Tetragonal TiNbGa6 from first principles

This crystal was modelled from TiNbAl6 (P4/mmm; itself a constructed crystal) by replacing Al by Ga.

How was it computed?
The geometry is from r2SCAN (500 eV cutoff) under symmetry constraints. Values from the hybrid HSE06 and PBEsol follow a separate relaxation.

Computing times, on virtual CPUs of a shared AMD EPYC server
Method | k-points | One run
r2SCAN | 10×10×5 | 42 s on 1 CPU
PBEsol | 10×10×5 | 45 s on 1 CPU
r2SCAN+rVV10 | 10×10×5 | 27 s on 1 CPU
HSE06 | 8×8×4 | 64 s on 4 CPUs
One run is the wall time to compute the 8-atom cell from scratch, at fixed geometry with those k-points, plus any analysis of its bands, orbitals and charges, which differs between methods.

The resistivity is only the part that phonons cause in a perfect, ordered crystal, by the Boltzmann equation with harmonic phonons and no thermal expansion. In tests, half of 74 compounds measured 1.1 to 2 times r2SCAN's value, or 1.2 to 2.1 times PBEsol's, in part from their defects. A quarter measured more, carbides often several times as much, and a few about a third less than was computed. The mean over directions is the inverse of the mean conductivity, and is near a polycrystal's value. HSE06 tends to make a metal's bands too wide and its moments too large, so a GGA is often nearer to measurement.

What does the calculation predict?
Property | Method and value
Formation energy (eV/atom) | r2SCAN gives −0.380, HSE06 gives −0.407, PBEsol gives −0.408
Volume per atom (Å³) | r2SCAN gives 15.55, HSE06 gives 15.61, PBEsol gives 15.32
Resistivity from phonons at 300 K (mean over directions), in μΩ cm | r2SCAN gives 16.4, PBEsol gives 16.4
Bulk modulus (GPa) | HSE06 gives 125, PBEsol gives 126

It has no band gap in r2SCAN, and the states at the Fermi level are mainly Ti d and Nb d. It has none in HSE06 either.

What is known of its stability?
At 0 K, r2SCAN finds no imaginary vibration in a supercell of 256 atoms.

Where are the atoms?
The crystal is tetragonal (P4/mmm). Its primitive cell in extended XYZ format, in Å:
8
Lattice="3.7707 0 0 0 3.7707 0 0 0 8.7498" pbc="T T T"
Ga 0 0 4.375
Ga 1.885 1.885 0
Ga 0 1.885 2.164
Ga 0 1.885 6.586
Ga 1.885 0 2.164
Ga 1.885 0 6.586
Ti 0 0 0
Nb 1.885 1.885 4.375